Relaxed structures from a DFT study of an α-In2Se3-type monolayer of Ga2Se3; at -2% biaxial strain

They can include metastable forms, forms that only their symmetry keeps from distorting, and reference structures, such as a clean host or a free molecule. Many lattices were held, and may come from another functional.

A free-standing sheet (2 Ga and 3 Se atoms), relaxed in r2SCAN+rVV10:
5
Lattice="3.2048 -1.8503 0 3.2048 1.8503 0 0 0 21" pbc="T T F"
Se 5.128 0 7.481
Ga 0.855 0 8.719
Se 2.991 0 10.5
Ga 5.128 0 12.281
Se 0.855 0 13.519

A free-standing sheet (2 Ga and 3 Se atoms), relaxed in r2SCAN+rVV10:
5
Lattice="3.2048 -1.8503 0 3.2048 1.8503 0 0 0 21" pbc="T T F"
Se 6.409 0 7.277
Ga 2.135 0 8.444
Se 2.137 0 10.764
Ga 4.274 0 12.378
Se 0 0 13.637

A free-standing sheet (2 Ga and 3 Se atoms), relaxed in r2SCAN+rVV10:
5
Lattice="3.2048 -1.8503 0 3.2048 1.8503 0 0 0 21" pbc="T T F"
Se 2.564 0 7.322
Ga 4.7 0 8.487
Se 4.7 0 10.806
Ga 2.564 0 12.422
Se 0.427 0 13.678

A free-standing sheet (2 Ga and 3 Se atoms), relaxed in r2SCAN+rVV10:
5
Lattice="3.2048 -1.8503 0 3.2048 1.8503 0 0 0 21" pbc="T T F"
Se 2.498 -1.205 7.261
Ga 1.397 0.656 8.444
Se 2.443 0.317 10.5
Ga 4.831 -0.798 12.556
Se 3.788 1.03 13.739

A free-standing sheet (2 Ga and 3 Se atoms), relaxed in r2SCAN+rVV10 while held at one point of the path of reversal:
5
Lattice="3.2048 -1.8503 0 3.2048 1.8503 0 0 0 21" pbc="T T F"
Se 2.505 -1.209 7.264
Ga 1.403 0.647 8.448
Se 2.469 0.368 10.505
Ga 4.809 -0.819 12.563
Se 3.771 1.013 13.745

A free-standing sheet (2 Ga and 3 Se atoms), relaxed in r2SCAN with the lattice free:
5
Lattice="3.285 -1.8966 0 3.285 1.8966 0 0 0 21" pbc="T T F"
Se 0 0 7.384
Ga 2.19 0 8.51
Se 2.19 0 10.837
Ga 4.38 0 12.44
Se 0 0 13.668

A free-standing sheet (2 Ga and 3 Se atoms), relaxed in r2SCAN:
5
Lattice="3.2193 -1.8586 0 3.2193 1.8586 0 0 0 21" pbc="T T F"
Se 5.151 0 7.482
Ga 0.858 0 8.713
Se 3.005 0 10.5
Ga 5.151 0 12.287
Se 0.858 0 13.518

A free-standing sheet (2 Ga and 3 Se atoms), relaxed in r2SCAN:
5
Lattice="3.2193 -1.8586 0 3.2193 1.8586 0 0 0 21" pbc="T T F"
Se 0 0 7.28
Ga 2.147 0 8.441
Se 2.145 0 10.764
Ga 4.292 0 12.381
Se 0 0 13.634

A free-standing sheet (2 Ga and 3 Se atoms), relaxed in r2SCAN:
5
Lattice="3.2193 -1.8586 0 3.2193 1.8586 0 0 0 21" pbc="T T F"
Se 2.575 0 7.325
Ga 4.722 0 8.484
Se 4.722 0 10.806
Ga 2.575 0 12.424
Se 0.429 0 13.675

A free-standing sheet (2 Ga and 3 Se atoms), relaxed in r2SCAN:
5
Lattice="3.2193 -1.8586 0 3.2193 1.8586 0 0 0 21" pbc="T T F"
Se 2.533 -1.18 7.253
Ga 1.428 0.69 8.428
Se 2.434 0.33 10.5
Ga 4.838 -0.838 12.572
Se 3.791 0.998 13.747

A free-standing sheet (2 Ga and 3 Se atoms), relaxed in r2SCAN while held at one point of the path of reversal:
5
Lattice="3.2193 -1.8586 0 3.2193 1.8586 0 0 0 21" pbc="T T F"
Se 2.54 -1.188 7.256
Ga 1.433 0.677 8.432
Se 2.464 0.389 10.505
Ga 4.814 -0.86 12.578
Se 3.772 0.981 13.753

A free-standing sheet (2 Ga and 3 Se atoms), relaxed in PBEsol:
5
Lattice="3.2004 -1.8478 0 3.2004 1.8478 0 0 0 21" pbc="T T F"
Se 5.121 0 7.468
Ga 0.853 0 8.728
Se 2.987 0 10.5
Ga 5.121 0 12.272
Se 0.853 0 13.532

A free-standing sheet (2 Ga and 3 Se atoms), relaxed in PBEsol:
5
Lattice="3.2004 -1.8478 0 3.2004 1.8478 0 0 0 21" pbc="T T F"
Se 6.4 0 7.266
Ga 2.133 0 8.447
Se 2.133 0 10.777
Ga 4.268 0 12.371
Se 0.001 0 13.639

A free-standing sheet (2 Ga and 3 Se atoms), relaxed in PBEsol:
5
Lattice="3.2004 -1.8478 0 3.2004 1.8478 0 0 0 21" pbc="T T F"
Se 2.56 0 7.316
Ga 4.694 0 8.494
Se 4.694 0 10.823
Ga 2.56 0 12.419
Se 0.427 0 13.684

A free-standing sheet (2 Ga and 3 Se atoms), relaxed in PBEsol:
5
Lattice="3.2004 -1.8478 0 3.2004 1.8478 0 0 0 21" pbc="T T F"
Se 5.269 0.054 7.429
Ga 0.986 -0.002 8.665
Se 2.611 0.217 10.5
Ga 5.189 -0.114 12.335
Se 0.881 -0.156 13.571

A free-standing sheet (2 Ga and 3 Se atoms), relaxed in PBEsol while held at one point of the path of reversal:
5
Lattice="3.2004 -1.8478 0 3.2004 1.8478 0 0 0 21" pbc="T T F"
Se 5.277 0.057 7.43
Ga 0.996 -0.009 8.671
Se 2.639 0.265 10.499
Ga 5.159 -0.139 12.348
Se 0.864 -0.175 13.578

A free-standing sheet (2 Ga and 3 Se atoms), relaxed in LDA:
5
Lattice="3.1704 -1.8304 0 3.1704 1.8304 0 0 0 21" pbc="T T F"
Se 5.073 0 7.488
Ga 0.845 0 8.744
Se 2.959 0 10.5
Ga 5.073 0 12.256
Se 0.845 0 13.512

A free-standing sheet (2 Ga and 3 Se atoms), relaxed in LDA:
5
Lattice="3.1704 -1.8304 0 3.1704 1.8304 0 0 0 21" pbc="T T F"
Se -0.001 0 7.289
Ga 2.113 0 8.461
Se 2.113 0 10.774
Ga 4.228 0 12.357
Se 0.001 0 13.619

A free-standing sheet (2 Ga and 3 Se atoms), relaxed in LDA:
5
Lattice="3.1704 -1.8304 0 3.1704 1.8304 0 0 0 21" pbc="T T F"
Se 2.536 0 7.337
Ga 4.65 0 8.507
Se 4.65 0 10.819
Ga 2.536 0 12.403
Se 0.423 0 13.663

A free-standing sheet (2 Ga and 3 Se atoms), relaxed in LDA:
5
Lattice="3.1704 -1.8304 0 3.1704 1.8304 0 0 0 21" pbc="T T F"
Se 5.202 0.031 7.456
Ga 0.962 -0.024 8.688
Se 2.597 0.209 10.5
Ga 5.152 -0.089 12.312
Se 0.883 -0.127 13.544

A free-standing sheet (2 Ga and 3 Se atoms), relaxed in LDA while held at one point of the path of reversal:
5
Lattice="3.1704 -1.8304 0 3.1704 1.8304 0 0 0 21" pbc="T T F"
Se 5.201 0.029 7.461
Ga 0.961 -0.028 8.693
Se 2.599 0.213 10.504
Ga 5.152 -0.088 12.318
Se 0.883 -0.126 13.549
